Relaxed crystal structures

BaBr2F (C2/m), relaxed in r2SCAN+rVV10:
{"group": "C2/m", "cell": {"a": 6.24, "b": 6.386, "c": 11.451, "beta": 105.57}, "sites": [["Ba", "4i", 0.815, 0, 0.1295], ["F", "4g", 0, 0.2508, 0], ["Br", "4i", 0.3704, 0, 0.239], ["Br", "4i", 0.1133, 0, 0.4319]]}

BaIBr2 (C2/m), relaxed in r2SCAN+rVV10:
{"group": "C2/m", "cell": {"a": 9.41, "b": 5.291, "c": 13.518, "beta": 102.54}, "sites": [["Ba", "4i", 0.3844, 0, 0.169], ["Br", "4i", 0.6894, 0, 0.0831], ["Br", "4i", 0.0771, 0, 0.2592], ["I", "4i", 0.3675, 0, 0.4334]]}

BaIBr2 (P-1), relaxed in r2SCAN+rVV10:
{"group": "P-1", "cell": {"a": 5.326, "b": 5.29, "c": 13.375, "alpha": 97.24, "beta": 80.15, "gamma": 117.89}, "sites": [["Ba", "2i", 0.6018, 0.3598, 0.1695], ["Br", "2i", 0.2962, 0.6832, 0.0832], ["Br", "2i", 0.8991, 1.0349, 0.2597], ["I", "2i", 0.3028, 0.3531, 0.4336]]}

BaBr2Cl (C2/m), relaxed in r2SCAN+rVV10:
{"group": "C2/m", "cell": {"a": 6.723, "b": 6.753, "c": 11.908, "beta": 103.71}, "sites": [["Ba", "4i", 0.8226, 0, 0.1678], ["Cl", "4g", 0, 0.2505, 0], ["Br", "4i", 0.3652, 0, 0.2579], ["Br", "4i", 0.1193, 0, 0.4387]]}

BaBr3 (P-1), relaxed in r2SCAN+rVV10:
{"group": "P-1", "cell": {"a": 5.153, "b": 5.68, "c": 9.758, "alpha": 95.46, "beta": 99.52, "gamma": 86.83}, "sites": [["Ba", "2i", 0.3028, 0.2537, 0.1912], ["Br", "2i", 0.7404, 0.266, -0.0235], ["Br", "2i", 0.8528, 0.9785, 0.3063], ["Br", "2i", 0.6122, 0.6469, 0.4445]]}

Ba3Br4Cl4 (C2/m), relaxed in r2SCAN+rVV10:
{"group": "C2/m", "cell": {"a": 7.011, "b": 6.936, "c": 14.864, "beta": 93.03}, "sites": [["Ba", "2a", 0, 0, 0], ["Ba", "4i", 0.4701, 0, 0.7463], ["Br", "4i", 0.0177, 0, 0.3218], ["Br", "4i", 0.3487, 0, 0.4557], ["Cl", "8j", 0.2349, 0.2509, 0.8732]]}

BaBr2F (Cmce), relaxed in r2SCAN+rVV10:
{"group": "Cmce", "cell": {"a": 6.386, "b": 6.238, "c": 22.059}, "sites": [["Ba", "8f", 0, 0.998, 0.1853], ["F", "8e", 0.25, 0.2467, 0.25], ["Br", "8f", 0, 0.4994, 0.1304], ["Br", "8f", 0, 0.147, 0.034]]}

BaBr2F (C2/c), relaxed in r2SCAN+rVV10:
{"group": "C2/c", "cell": {"a": 22.68, "b": 4.466, "c": 8.983, "beta": 102.51}, "sites": [["Ba", "8f", 0.1859, -0.0032, 0.0906], ["F", "8f", 0.25, 0.4954, 0.1246], ["Br", "8f", 0.1318, 0.491, 0.3118], ["Br", "8f", 0.0356, 0.1429, 0.0874]]}
